Relaxed structures from a DFT study of rutile TiO2 with 1 Al for Ti and 1 F for O in 8 formula units; lowest arrangement found, (110) film clamped to the lattice of IrO2

They can include metastable forms, forms that only their symmetry keeps from distorting, and reference structures, such as a clean host or a free molecule. Many lattices were held, and may come from another functional. Learned potentials proposed many of the starting structures, and made any amorphous part.

A crystal, started in the rutile structure (AlTi7O15F), relaxed in PBEsol while clamped as a (110) film:
{"group": "Cm", "cell": {"a": 14.105, "b": 6.272, "c": 6.386, "beta": 116.55}, "sites": [["Al", "2a", 0.3709, 0.5, 0.3757], ["F", "2a", 0.4819, 0.5, 0.2808], ["O", "2a", 0.2437, 0, 0.5507], ["O", "2a", 0.2471, 0, 0.9504], ["O", "2a", 0.2478, 0.5, 0.4442], ["O", "2a", 0.2479, 0.5, 0.0534], ["O", "2a", 0.4937, 0.5, 0.6808], ["O", "2a", 0.4947, 0, 0.1933], ["O", "2a", 0.4953, 0, 0.7982], ["O", "4b", 0.1158, 0.1985, 0.1159], ["O", "4b", 0.1187, 0.3018, 0.6183], ["O", "4b", 0.3693, 0.3034, 0.8666], ["O", "4b", 0.3704, 0.2011, 0.3732], ["Ti", "2a", 0.0061, 0, 0.9759], ["Ti", "2a", 0.0073, 0.5, 0.5077], ["Ti", "2a", 0.1361, 0.5, 0.1396], ["Ti", "2a", 0.1408, 0, 0.6591], ["Ti", "2a", 0.2586, 0.5, 0.7609], ["Ti", "2a", 0.2648, 0, 0.2758], ["Ti", "2a", 0.3887, 0, 0.8893]]}

A crystal, started in the rutile structure (AlTi7O15F), relaxed in r2SCAN+rVV10 while clamped as a (110) film:
{"group": "Cm", "cell": {"a": 14.129, "b": 6.279, "c": 6.368, "beta": 116.52}, "sites": [["Al", "2a", 0.3704, 0.5, 0.3754], ["F", "2a", 0.4825, 0.5, 0.2836], ["O", "2a", 0.245, 0, 0.5522], ["O", "2a", 0.2463, 0, 0.9484], ["O", "2a", 0.2483, 0.5, 0.0546], ["O", "2a", 0.2488, 0.5, 0.4448], ["O", "2a", 0.4933, 0.5, 0.6808], ["O", "2a", 0.4952, 0, 0.1928], ["O", "2a", 0.4956, 0, 0.7985], ["O", "4b", 0.1164, 0.1979, 0.1176], ["O", "4b", 0.119, 0.3019, 0.6176], ["O", "4b", 0.37, 0.3037, 0.8685], ["O", "4b", 0.3707, 0.2013, 0.3724], ["Ti", "2a", 0.0056, 0, 0.9762], ["Ti", "2a", 0.006, 0.5, 0.5056], ["Ti", "2a", 0.1353, 0.5, 0.1406], ["Ti", "2a", 0.1395, 0, 0.656], ["Ti", "2a", 0.258, 0.5, 0.7617], ["Ti", "2a", 0.2642, 0, 0.2743], ["Ti", "2a", 0.3875, 0, 0.8863]]}

A crystal, started in the rutile structure (AlTi7O15F), relaxed in LDA while clamped as a (110) film:
{"group": "Cm", "cell": {"a": 14.02, "b": 6.237, "c": 6.312, "beta": 116.4}, "sites": [["Al", "2a", 0.3705, 0.5, 0.3751], ["F", "2a", 0.4824, 0.5, 0.2811], ["O", "2a", 0.2444, 0, 0.5525], ["O", "2a", 0.2475, 0, 0.9505], ["O", "2a", 0.2479, 0.5, 0.0536], ["O", "2a", 0.2479, 0.5, 0.4442], ["O", "2a", 0.4939, 0.5, 0.6801], ["O", "2a", 0.4951, 0, 0.1926], ["O", "2a", 0.4962, 0, 0.7996], ["O", "4b", 0.1162, 0.1978, 0.1169], ["O", "4b", 0.119, 0.3019, 0.6182], ["O", "4b", 0.3698, 0.3036, 0.8672], ["O", "4b", 0.3709, 0.2009, 0.3736], ["Ti", "2a", 0.0056, 0, 0.9772], ["Ti", "2a", 0.0066, 0.5, 0.5064], ["Ti", "2a", 0.1347, 0.5, 0.1385], ["Ti", "2a", 0.1396, 0, 0.659], ["Ti", "2a", 0.2579, 0.5, 0.7601], ["Ti", "2a", 0.2644, 0, 0.2752], ["Ti", "2a", 0.3873, 0, 0.8864]]}
